Relaxed point defects in Ag4SnTiS6 (P3)

Each is one defect in a periodic cell, named by the atoms that it adds and removes. Nearby atoms may have rearranged, and its site needn't be the most stable one. Unless it was free, the lattice is the bulk crystal's, which may come from another functional.

Cl in place of one S atom (Ag24ClS35Sn6Ti6, charge +1), loosely relaxed in r2SCAN+rVV10:
72
Lattice="9.8665 5.6964 0 0 11.3929 0 0 0 13.0748" pbc="T T T"
Sn 3.31 9.485 1.069
Sn 9.835 9.521 1.058
Sn 6.584 15.155 1.11
Ti 3.388 13.282 1.329
Ti 6.569 7.561 1.471
Ti 9.83 13.261 1.455
Cl 1.234 2.024 2.733
S 4.495 3.509 2.73
S 0.774 5.636 2.739
S 7.399 5.656 2.688
S 1.254 9.209 2.669
S 7.862 9.252 2.692
S 4.047 11.391 2.696
S 7.797 13.53 2.734
S 4.574 7.901 2.762
Ag 8.988 15.535 4.044
Ag 2.485 4.361 4.103
Ag 5.137 5.735 4.054
Ag 2.415 7.287 4.054
Ag 5.675 9.935 4.077
Ag 8.347 11.371 4.077
Ag 5.635 12.928 4.072
Ag 8.496 7.297 4.179
Ag 1.951 10.977 4.236
S 2.209 3.493 6.428
Ag 9.861 5.71 6.446
S 1.911 7.793 6.436
S 8.759 14.877 6.44
S 5.771 5.853 6.463
S 8.527 7.764 6.54
S 5.486 9.189 6.473
Ag 6.573 11.431 6.533
S 2.455 11.539 6.527
S 9.041 11.534 6.462
S 5.197 13.483 6.456
Ag 3.311 5.755 6.577
Sn 0.051 3.827 7.628
Sn 6.577 3.812 7.619
Sn 3.295 9.483 7.651
Ti 9.849 13.306 8.02
Ti 3.289 1.917 8.051
Ti 6.57 7.621 8.087
S 1.257 2.215 9.301
S 4.576 3.531 9.296
S 0.8 5.709 9.267
S 7.336 5.695 9.303
S 4.515 7.865 9.301
S 1.274 9.217 9.281
S 7.874 9.241 9.284
S 4.051 11.39 9.302
S 7.832 13.605 9.285
Ag 8.366 11.417 10.55
Ag 5.724 12.861 10.522
Ag 2.427 4.196 10.593
Ag 5.054 5.683 10.62
Ag 2.399 7.231 10.623
Ag 8.976 7.228 10.581
Ag 5.723 9.838 10.564
Ag 1.752 11.399 10.575
Ag 8.995 15.588 10.586
S 9.054 11.538 12.946
S 5.237 13.455 12.916
S 2.164 3.472 13.002
Ag 9.852 5.708 13.027
S 5.749 5.792 13.011
S 1.912 7.759 12.992
S 8.5 7.772 12.979
S 5.475 9.145 12.96
Ag 6.585 11.367 13.007
S 2.45 11.521 12.972
S 8.759 14.863 12.982
Ag 3.282 5.709 13.069

Cl in place of one S atom (Ag24ClS35Sn6Ti6, atomic moments summing to 0.8 μB), loosely relaxed in r2SCAN+rVV10:
72
Lattice="9.8665 5.6964 0 0 11.3929 0 0 0 13.0748" pbc="T T T"
Ag 3.298 5.691 0.011
Sn 3.314 9.486 1.077
Sn 9.833 9.538 1.058
Sn 6.581 15.156 1.117
Ti 3.377 13.282 1.338
Ti 9.817 13.279 1.434
Ti 6.58 7.542 1.458
Cl 1.206 1.999 2.732
S 4.486 3.493 2.731
S 0.774 5.63 2.74
S 7.397 5.664 2.709
S 1.266 9.19 2.683
S 7.863 9.257 2.683
S 4.046 11.384 2.712
S 4.581 7.895 2.764
S 7.825 13.538 2.759
Ag 5.115 5.712 4.044
Ag 2.43 7.259 4.046
Ag 8.998 15.539 4.039
Ag 2.466 4.326 4.087
Ag 5.682 9.923 4.067
Ag 8.355 11.361 4.071
Ag 5.657 12.924 4.055
Ag 8.472 7.319 4.19
Ag 1.937 10.994 4.222
S 2.2 3.491 6.427
Ag 9.86 5.712 6.434
S 1.914 7.795 6.43
S 5.2 13.489 6.446
S 8.755 14.88 6.438
S 5.77 5.848 6.459
S 8.529 7.768 6.549
S 5.483 9.191 6.47
Ag 6.574 11.431 6.509
S 2.455 11.538 6.519
S 9.043 11.53 6.462
Ag 3.306 5.75 6.554
Sn 0.049 3.83 7.649
Sn 6.575 3.811 7.628
Sn 3.292 9.485 7.655
Ti 3.294 1.92 8.035
Ti 9.85 13.312 8.001
Ti 6.566 7.618 8.078
S 1.261 2.21 9.301
S 4.569 3.535 9.293
S 0.797 5.719 9.271
S 7.34 5.699 9.302
S 4.516 7.864 9.298
S 1.272 9.209 9.283
S 7.866 9.236 9.291
S 4.059 11.395 9.291
S 7.834 13.605 9.284
Ag 5.721 12.875 10.537
Ag 2.421 4.204 10.6
Ag 5.059 5.684 10.622
Ag 2.412 7.226 10.636
Ag 8.987 7.225 10.591
Ag 5.709 9.849 10.578
Ag 1.751 11.39 10.575
Ag 8.35 11.412 10.553
Ag 8.994 15.594 10.594
S 9.05 11.546 12.938
S 5.218 13.468 12.919
S 2.145 3.47 12.994
S 5.77 5.807 12.997
S 1.934 7.748 13.002
S 8.5 7.782 12.977
S 5.482 9.169 12.972
Ag 6.58 11.388 13.024
S 2.457 11.494 12.959
S 8.77 14.878 12.983
Ag 9.865 5.728 13.055
